Relaxed structures: amorphous Hf60Zr28Al12 oxide

A learned potential made each cell by melting and quenching, and DFT then relaxed it at 0 K.

A cell of the glass, with its volume free (Al4Hf21O68Zr10), relaxed in r2SCAN+rVV10:
103
Lattice="10.7723 0 0 0 10.7723 0 0 0 10.7723" pbc="T T T"
O 10.115 3.307 0.014
O 7.602 0.965 0.076
O 1.372 7.7 0.108
O 6.369 6.369 0.426
Zr 8.056 2.84 0.588
O 3.831 5.117 0.757
O 7.61 8.803 0.804
Hf 8.299 6.315 0.88
O 2.833 10.494 0.919
Hf 8.917 10.655 0.985
O 9.854 7.631 1.197
O 3.519 7.726 1.327
O 1.757 2.376 1.374
O 6.282 3.465 1.417
O 1.099 5.326 1.398
Hf 5.601 8.222 1.55
O 8.87 4.608 1.681
Zr 0.225 3.493 1.804
O 9.305 1.838 1.991
Zr 1.192 7.444 2.22
Al 3.85 5.916 2.348
O 5.018 9.871 2.528
Al 3.473 10.687 2.524
O 5.33 6.696 2.85
O 0.476 9.147 2.995
O 8.897 10.364 2.981
O 4.03 1.493 3.142
O 7.949 6.438 3.12
Zr 9.126 8.329 3.163
Hf 5.578 2.947 3.274
O 6.677 1.158 3.38
O 4.166 4.457 3.389
O 2.544 6.441 3.477
O 7.029 8.621 3.455
O 10.517 6.721 3.556
O 10.187 3.838 3.678
Al 8.723 4.889 3.701
O 7.509 3.54 3.862
Zr 8.611 1.567 4.039
O 2.644 10.314 4.029
Hf 6.129 10.206 4.307
O 10.755 1.287 4.421
Hf 6.325 6.928 4.594
O 2.198 3.018 4.821
Hf 0.561 10.17 4.909
O 5.029 8.418 4.969
Hf 3.065 5.086 5.081
O 9.66 8.754 5.07
Hf 3.307 1.373 5.15
O 4.978 2.73 5.209
Zr 0.234 3.169 5.425
O 8.981 5.592 5.439
O 7.754 10.71 5.443
O 1.05 5.154 5.582
Zr -0.001 6.831 5.583
O 1.333 8.378 5.563
O 5.221 5.594 5.775
O 4.789 10.763 5.823
O 9.025 2.462 5.914
Zr 3.257 8.951 5.889
O 7.528 7.665 6.089
O 3.152 6.893 6.245
O 2.078 0.079 6.258
Hf 8.565 9.375 6.785
O 10.258 10.48 6.819
Hf 5.242 3.581 6.987
O 3.285 4.327 6.984
O 7.096 4.357 6.975
O 3.777 1.91 7.335
O 0.904 3.006 7.291
Hf 8.164 6.045 7.379
O 9.881 7.346 7.416
O 6.318 1.9 7.727
Hf 8.156 2.759 7.714
Hf 4.489 6.653 7.719
O 4.135 8.862 7.737
Zr 5.058 0.192 7.909
Al 2.525 2.977 7.966
O 9.369 4.47 7.954
O 6.798 9.841 8.022
O 6.461 7.023 8.247
O 5.003 4.877 8.649
Hf 0.134 0.177 8.725
O 9.642 1.864 8.7
O 1.216 9.173 8.879
O 9.063 9.267 8.936
Hf 0.067 3.727 9.022
O 1.587 1.553 9.135
O 3.287 6.946 9.299
O 3.759 0.04 9.408
O 0.388 5.81 9.379
O 2.146 3.947 9.453
Hf 10.526 7.763 9.507
Hf 7.098 8.46 9.52
O 7.351 3.752 9.726
O 8.594 6.813 9.665
Zr 3.107 8.913 10.096
O 4.435 2.62 10.326
O 5.253 8.789 10.35
Hf 5.433 4.35 10.52
Hf 2.176 5.713 10.451
Hf 2.853 1.536 10.689
O 10.516 10.63 10.677

A cell of the glass, with its volume free (Al4Hf20O64Zr9), relaxed in r2SCAN+rVV10:
97
Lattice="10.6041 0 0 0 10.6041 0 0 0 10.6041" pbc="T T T"
Hf 1.445 4.777 0.06
O 2.983 3.094 0.187
O 1.214 9.885 0.287
O 6.385 1.033 0.428
Hf 4.525 6.867 0.549
O 10.074 5.336 0.558
O 3.794 0.604 0.67
O 6.299 4.21 0.66
O 9.95 8.155 0.791
Zr 4.912 2.556 0.857
Zr 1.535 8.026 0.951
O 7.559 9.413 1.014
O 2.833 5.868 1.143
Hf 9.983 10.196 1.382
O 0.677 1.342 1.497
Hf 9.898 2.908 1.463
O 5.722 6.619 2.082
Al 3.955 10.119 2.071
O 8.969 1.257 2.188
O 0.909 4.139 2.23
O 3.112 8.585 2.24
Zr 7.084 0.689 2.394
O 4.387 3.99 2.384
O 6.287 2.532 2.56
O 8.63 3.978 2.616
Hf 6.647 4.609 2.636
Zr 7.15 8.115 2.643
O 8.099 6.388 2.664
O 1.028 6.905 2.758
O 5.581 9.721 2.793
Zr 9.969 5.71 2.878
O 0.557 9.501 2.994
Hf 2.735 4.648 3.11
O 3.458 0.729 3.19
O 8.524 9.597 3.172
O 3.357 6.26 4.016
Hf 2.022 8.164 4.174
Al 9.928 9.784 4.273
O 6.697 0.771 4.461
O 6.443 7.898 4.573
O 2.482 3.298 4.68
O 5.965 4.963 4.672
O 9.984 5.284 4.737
Zr 2.704 1.1 4.88
O 3.959 8.55 4.904
O 9.779 8.275 5.107
Hf 5.677 9.737 5.082
O 9.557 0.608 5.214
Zr 4.794 6.723 5.338
O 1.67 9.961 5.273
O 1.503 7.08 5.699
O 8.201 3.446 5.793
O 4.242 0.39 6.036
Hf 7.929 1.299 6.001
Al 6.531 3.963 6.017
O 1.297 1.636 6.339
O 7.328 9.792 6.344
Al 1.841 3.305 6.374
O 5.981 2.368 6.496
Hf 9.411 5.032 6.599
O 3.646 5.758 6.801
O 7.88 6.576 6.8
Hf 8.835 8.437 6.778
O 0.799 4.571 6.906
O 5.214 7.921 7.246
O 3.33 2.933 7.321
Zr 1.357 10.306 7.372
O 6.198 4.835 7.568
Hf 1.636 6.556 7.554
O 10.263 9.48 7.684
Hf 4.733 1.449 7.769
O 10.152 6.695 7.813
O 2.407 8.472 7.802
O 8.039 1.178 8.055
O 8.993 3.798 8.243
Hf 4.158 4.516 8.286
Hf 6.572 6.923 8.438
O 5.674 10.466 8.545
O 3.139 0.275 8.594
Hf 4.141 9.042 8.719
O 0.81 1.1 8.803
O 2.389 5.061 8.919
O 8.099 8.334 8.884
Hf 9.629 1.958 9.03
O 5.297 2.886 9.235
Zr 7.238 3.938 9.483
O 5.065 5.825 9.558
O 7.818 5.858 9.703
Hf 7.304 10.18 9.789
O 1.037 6.817 9.876
Hf 9.584 6.919 9.872
O 5.733 8.242 9.93
O 9.196 0.285 10.185
O 0.464 3.026 10.264
O 3.267 8.205 10.331
Hf 1.929 1.254 10.52
O 8.517 2.814 10.551

A cell of the glass, with its volume free (Al4Hf20O66Zr10), relaxed in r2SCAN+rVV10:
100
Lattice="10.6093 0 0 0 10.6093 0 0 0 10.6093" pbc="T T T"
O 10.159 0.776 0.305
Zr 3.072 6.868 0.377
O 7.241 1.756 0.529
O 10.542 3.535 0.473
O 7.694 6.978 0.645
Hf 9.817 7.276 0.614
Hf 6.482 8.71 0.568
Hf 8.472 3.322 0.657
O 2.887 4.416 0.674
O 4.773 7.753 1.045
O 1.201 7.037 1.174
Hf 4.996 3.866 1.296
O 2.642 9.211 1.439
O 7.896 10.154 1.524
Zr 1.614 3.061 1.626
O 6.985 4.419 1.68
O 5.338 10.237 1.669
Al 6.547 0.886 1.964
O 10.27 8.912 2.043
Hf 9.774 0.38 2.222
O 9.462 5.872 2.177
O 8.884 2.296 2.536
O 0.995 1.078 2.55
O 5.722 2.375 2.625
O 3.147 2.267 2.746
Zr 7.501 6.124 2.747
O 6.557 8.016 2.705
Hf 4.377 8.847 2.754
O 3.177 7.132 2.927
Hf 1.373 8.32 2.88
O 4.322 4.646 3.012
O 1.121 4.357 3.205
O 7.076 0.68 3.745
Al 2.305 0.937 3.781
O 2.671 9.745 3.86
Al 4.47 2.77 3.952
Zr 7.488 9.299 4.033
Zr 2.685 5.498 4.129
Hf 7.59 2.659 4.174
O 8.351 4.564 4.164
O 0.967 6.873 4.203
O 8.639 7.232 4.167
O 9.407 10.38 4.223
Hf 10.228 5.385 4.286
O 5.366 9.38 4.427
O 3.777 1.322 4.909
O 6.242 6.099 4.9
O 5.903 3.264 5.051
O 3.475 3.807 5.119
O 1.175 1.36 5.179
O 8.568 2.281 5.932
O 1.129 4.504 5.851
O 3.478 6.224 5.883
O 7.546 8.784 5.929
Zr 4.245 10.128 5.916
Zr 9.875 0.61 6.001
Hf 7.868 6.696 5.997
Hf 5.119 4.901 6.101
O 9.678 5.879 6.266
Zr 2.303 2.67 6.411
O 0.151 9.574 6.586
O 2.673 9.189 6.707
O 5.01 8.355 7.012
O 5.706 0.221 7.083
O 7.04 5.052 7.179
O 3.032 0.936 7.432
O 1.115 7.348 7.409
Al 1.573 10.41 7.41
O 4.254 3.241 7.473
O 0.524 1.393 7.562
Hf 3.225 7.46 7.644
Hf 0.67 5.412 7.721
Zr 8.13 3.372 7.79
O 8.04 7.438 7.949
Hf 6.677 9.15 7.856
O 8.681 10.273 7.912
O 4.803 5.742 8.021
O 10.031 3.973 8.25
O 6.716 2.216 8.315
O 1.877 3.586 8.328
Hf 10.088 8.459 8.257
Hf 4.899 1.481 8.537
O 1.018 9.801 8.999
O 2.434 5.93 9.054
Hf 3.689 4.329 9.152
Zr 6.632 6.027 9.157
O 8.973 2.199 9.358
Hf 0.394 2.41 9.362
O 10.265 6.645 9.365
O 5.992 7.885 9.382
O 3.066 8.275 9.556
O 4.143 0.107 9.73
O 7.79 4.484 9.715
O 6.626 10.167 9.668
Hf 8.446 0.313 9.903
O 9.24 8.924 10.087
O 4.641 2.806 10.155
Hf 2.441 10.255 10.379
O 1.942 1.712 10.531
O 5.034 5.43 10.485

A cell of the glass, with its volume free (Al4Hf20O64Zr9), relaxed in r2SCAN+rVV10:
97
Lattice="10.4631 0 0 0 10.4631 0 0 0 10.4631" pbc="T T T"
O 4.437 6.423 0.018
O 7.991 6.701 0.009
O 1.92 2.299 0.181
O 5.844 9.116 0.2
O 5.607 1.544 0.335
Hf 9.949 7.825 0.346
O 6.773 4.139 0.819
O 8.448 1.631 1.145
Hf 4.904 4.728 1.307
O 1.196 7.892 1.325
O 0.816 0.319 1.399
Zr 7.001 7.851 1.355
Zr 4.93 10.426 1.534
O 0.333 3.928 1.628
O 3.743 8.671 1.628
O 8.609 8.982 1.584
Hf 8.618 4.764 1.728
O 9.954 6.278 1.84
O 2.96 4.206 2.081
Hf 1.485 5.849 2.067
Hf 9.446 0.404 2.326
Zr 1.672 2.516 2.361
O 3.164 0.881 2.464
Hf 1.975 9.341 2.542
O 7.356 6.256 2.709
O 4.541 6.044 2.828
O 5.296 3.559 2.949
O 5.987 8.846 2.874
O 5.777 0.79 3.279
O 8.337 3.66 3.3
O 2.205 7.445 3.445
O 0.014 1.85 3.473
O 0.205 9.566 3.533
Hf 4.331 7.787 3.724
Hf 6.816 2.529 3.866
O 8.207 0.731 3.979
O 1.829 5.196 4.109
O 3.402 9.53 4.113
O 2.735 2.724 4.216
Hf 3.916 4.489 4.27
Hf 3.966 1.036 4.418
O 8.369 8.3 4.569
Hf 6.826 9.723 4.659
Hf 7.595 6.352 4.806
Al 9.49 2.108 5.056
O 9.369 5.713 5.141
Al 1.921 6.701 5.135
O 5.252 2.49 5.203
O 5.943 7.797 5.16
O 5.928 5.057 5.27
O 3.719 6.611 5.375
Hf 9.992 9.202 5.376
O 7.799 2.736 5.689
O 2.525 0.884 5.815
O 0.247 3.267 5.787
O 1.293 8.294 5.797
O 5.272 10.401 5.76
O 9.922 0.672 6.081
O 3.617 3.994 6.276
Al 10.334 4.915 6.319
Zr 2.093 2.808 6.501
O 7.639 10.013 6.547
O 1.199 6.022 6.673
Hf 5.99 3.566 6.826
Hf 5.246 6.806 6.91
O 7.376 6.236 7.043
Al 2.604 10.443 7.249
O 9.588 8.562 7.279
Hf 5.98 10.28 7.679
O 1.049 9.94 7.797
O 9.825 4.532 7.948
O 5.096 5.098 7.948
Hf 0.961 7.793 7.876
Hf 9.26 0.058 8.004
O 5.241 1.902 7.958
O 3.977 9.816 8.045
O 3.353 7.101 8.058
O 2.439 1.466 8.219
O 5.81 8.266 8.167
O 1.976 3.896 8.316
O 7.273 3.704 8.431
Hf 8.307 5.513 8.705
O 7.513 0.69 8.859
O 10.27 1.674 9.048
Hf 3.286 5.298 9.014
O 10.122 6.797 9.097
Zr 3.935 1.934 9.56
O 1.95 8.579 9.558
Zr 3.99 8.396 9.721
Zr 1.258 0.313 9.823
Zr 0.531 3.679 9.804
O 9.909 9.611 9.784
Zr 7.413 2.42 10.089
O 4.205 3.813 10.106
O 9.004 4.083 10.263
O 3.422 0.11 10.424
O 1.744 5.399 10.414

A cell of the glass, with its volume free (Al4Hf20O64Zr9), relaxed in r2SCAN+rVV10:
97
Lattice="10.5435 0 0 0 10.5435 0 0 0 10.5435" pbc="T T T"
O 4.394 3.853 0.375
O 0.498 7.54 0.354
Hf 1.264 1.068 0.501
O 5.864 6.537 0.455
O 7.386 3.233 0.644
O 2.98 6.874 0.765
O 8.171 7.933 0.792
Hf 9.18 3.935 0.91
O 0.609 4.855 0.928
O 10.159 2.146 1.114
Hf 9.796 9.031 1.206
O 8.088 0.393 1.259
O 5.546 1.267 1.659
O 2.347 9.296 1.688
Hf 4.307 2.888 2.023
O 8.594 5.541 1.996
Hf 7.044 6.771 2.038
Zr 4.099 8.255 2.046
O 6.1 8.735 1.952
O 2.502 1.768 2.133
Zr 1.339 6.501 2.08
O 0.304 0.019 2.168
O 2.89 4.487 2.533
O 10.5 7.899 2.826
Hf 9.388 1.343 2.892
Hf 6.575 10.452 2.869
O 9.569 3.458 3.042
O 8.59 9.83 3.249
Zr 1.249 3.438 3.27
O 5.361 6.631 3.306
O 2.922 7.016 3.337
O 4.156 10.015 3.428
Zr 1.96 10.468 3.498
O 7.468 1.651 3.683
O 5.062 3.679 3.701
O 0.665 5.337 3.659
O 0.605 1.682 3.946
O 7.953 7.248 3.86
Zr 9.115 5.317 4.134
Hf 3.778 5.307 4.276
O 7.378 4.566 4.447
Hf 9.47 8.57 4.538
O 6.289 9.444 4.702
O 0.327 9.98 4.758
O 2.624 3.601 4.923
Hf 6.183 7.379 5.057
Hf 6.79 2.824 5.154
O 2.468 9.061 5.179
O 2.679 0.911 5.36
O 5.094 1.751 5.566
O 10.074 6.818 5.576
Hf 4.444 10.082 5.572
O 9.817 4.231 5.794
O 5.245 5.602 5.836
Al 3.483 2.399 5.853
O 2.259 5.955 5.935
O 4.569 8.071 6.048
O 8.197 1.561 6.251
O 8.913 9.325 6.348
Al 0.606 5.321 6.387
O 7.559 6.998 6.43
Hf 1.217 10.305 6.514
Hf 2.699 7.703 6.75
O 7.42 3.812 7.031
O 5.767 10.306 7.231
O 3.203 9.906 7.408
O 0.402 1.32 7.48
Zr 9.223 2.955 7.494
O 0.856 3.843 7.54
O 0.859 8.609 7.466
Hf 7.726 0 7.559
O 3.313 2.486 7.633
Hf 6.542 5.556 7.55
Zr 9.304 7.535 7.568
O 0.211 6.139 8.003
Al 1.633 2.402 8.115
O 5.495 7.17 8.496
O 5.271 4.561 8.661
O 2.793 7.304 8.733
O 8.187 1.521 8.837
O 7.982 6.44 8.828
O 8.473 8.972 8.754
Hf 4.513 10.4 8.982
Al 4.167 3.295 9.186
O 2.847 4.681 9.157
O 5.084 1.742 9.446
O 9.554 3.933 9.401
Hf 0.887 4.849 9.434
O 6.464 10.064 9.636
Hf 6.887 8.026 9.735
O 2.661 0.219 9.819
O 1.472 2.661 9.82
Zr 4.225 6.105 9.771
Zr 2.069 8.67 10.124
O 0.305 9.976 10.27
O 4.262 8.842 10.376
Hf 6.929 1.459 10.508

A cell of the glass, with its volume free (Al4Hf20O66Zr10), relaxed in r2SCAN+rVV10:
100
Lattice="10.5564 0 0 0 10.5564 0 0 0 10.5564" pbc="T T T"
O 8.304 6.653 0.143
O 7.402 1.415 0.191
O 1.273 4.797 0.158
Hf 4.372 8.505 0.164
Zr 3.271 5.192 0.33
O 6.694 4.429 0.37
O 5.07 6.593 0.412
O 2.696 7.281 0.368
Hf 9.092 8.762 0.546
Hf 9.989 5.643 0.87
O 4.506 1.516 1.249
O 7.225 8.902 1.16
Hf 6.256 0.201 1.36
Hf 8.055 3.134 1.414
O 1.352 9.455 1.403
O 1.569 1.463 1.549
Zr 6.752 6.277 1.473
O 9.628 2.013 1.668
O 3.222 3.884 1.937
O 4.534 9.438 1.931
Hf 1.408 7.528 2.042
O 8.433 5.181 2.223
O 9.782 7.587 2.151
Zr 2.979 0.234 2.251
O 6.562 2.077 2.42
O 0.657 5.574 2.46
O 9.527 10.023 2.684
O 3.069 6.42 2.827
O 5.901 4.876 2.925
Hf 4.818 3.028 3.003
Hf 0.079 1.199 3.101
O 6.283 7.376 3.341
O 6.502 10.486 3.439
O 8.353 3.169 3.606
Zr 1.851 4.422 3.559
O 3.807 1.444 3.742
O 1.736 0.154 3.923
O 1.149 8.123 3.941
Zr 4.674 6.166 4.139
Zr 9.634 8.549 4.058
O 0.78 2.86 4.263
Zr 7.994 5.015 4.31
Hf 7.46 1.545 4.368
O 3.733 4.298 4.447
O 4.058 8.254 4.538
O 9.34 6.499 4.64
Hf 5.909 9.029 4.626
O 9.435 1.05 4.775
O 5.867 2.748 4.843
O 7.892 9.06 5.101
O 1.494 5.617 5.215
Hf 2.913 0.844 5.516
O 6.408 5.657 5.45
Hf 2.327 7.744 5.524
O 4.952 0.059 5.937
O 9.167 4.215 5.869
O 3.8 6.353 6.08
O 10.309 8.885 6.069
Hf 10.02 2.323 6.259
O 7.659 1.893 6.383
O 3.458 2.595 6.383
Zr 10.291 5.812 6.448
O 2.426 9.557 6.438
O 1.13 1.156 6.523
Hf 3.064 4.611 6.834
O 6.053 8.207 6.786
Hf 5.597 2.421 6.861
Al 6.587 6.495 6.95
O 8.393 6.879 7.029
O 0.976 4.005 7.138
Zr 8.424 9.079 7.114
Al 0.697 10.064 7.108
O 1.259 7.124 7.191
O 9.555 0.19 7.536
O 5.001 4.253 7.512
Hf 5.079 9.737 7.901
O 7.015 10.403 7.902
O 4.52 1.15 8.263
O 9.646 2.568 8.283
O 6.736 2.783 8.589
O 9.961 5.617 8.594
O 6.773 5.83 8.584
O 2.714 5.521 8.747
O 3.736 8.369 8.744
Zr 8.167 1.274 8.839
O 1.119 9.502 8.788
Al 8.435 6.568 8.883
Hf 1.779 7.555 9.042
O 8.672 8.359 9.033
Hf 0.431 3.818 9.124
Al 6.012 4.288 9.229
O 1.717 2.109 9.513
Hf 3.697 1.794 9.941
O 4.37 3.739 9.965
O 5.575 9.892 9.956
O 9.582 0.008 10.283
Hf 0.992 0.316 10.413
O 9.409 3.932 10.536
O 0.29 7.376 10.543
O 3.051 10.46 10.474
